Relaxed crystal structures

V8Ni (I4/mmm), relaxed in r2SCAN:
{"group": "I4/mmm", "cell": {"a": 8.748, "c": 3.029}, "sites": [["V", "8h", 0.333, 0.333, 0], ["V", "8i", 0.3304, 0, 0], ["Ni", "2a", 0, 0, 0]]}

Hf2Ni2Rh4B (I4/mmm), relaxed in r2SCAN:
{"group": "I4/mmm", "cell": {"a": 5.646, "c": 7.597}, "sites": [["Hf", "4d", 0, 0.5, 0.25], ["Ni", "4e", 0, 0, 0.2582], ["Rh", "8h", 0.2566, 0.2566, 0], ["B", "2a", 0, 0, 0]]}

Co7Ni2 (P-31m), relaxed in r2SCAN:
{"group": "P-31m", "cell": {"a": 4.281, "c": 6.063}, "sites": [["Co", "1a", 0, 0, 0], ["Co", "6k", 0.3342, 0, 0.3345], ["Ni", "2c", "1/3", "2/3", 0]]}

Co7Ni2 (Cmcm), relaxed in r2SCAN:
{"group": "Cmcm", "cell": {"a": 7.424, "b": 4.281, "c": 12.011}, "sites": [["Co", "4c", 0, 0.334, 0.25], ["Ni", "8g", 0.3337, 0.3329, 0.25], ["Co", "8f", 0, 0.6678, 0.081], ["Co", "16h", 0.333, 0.6665, 0.0827]]}
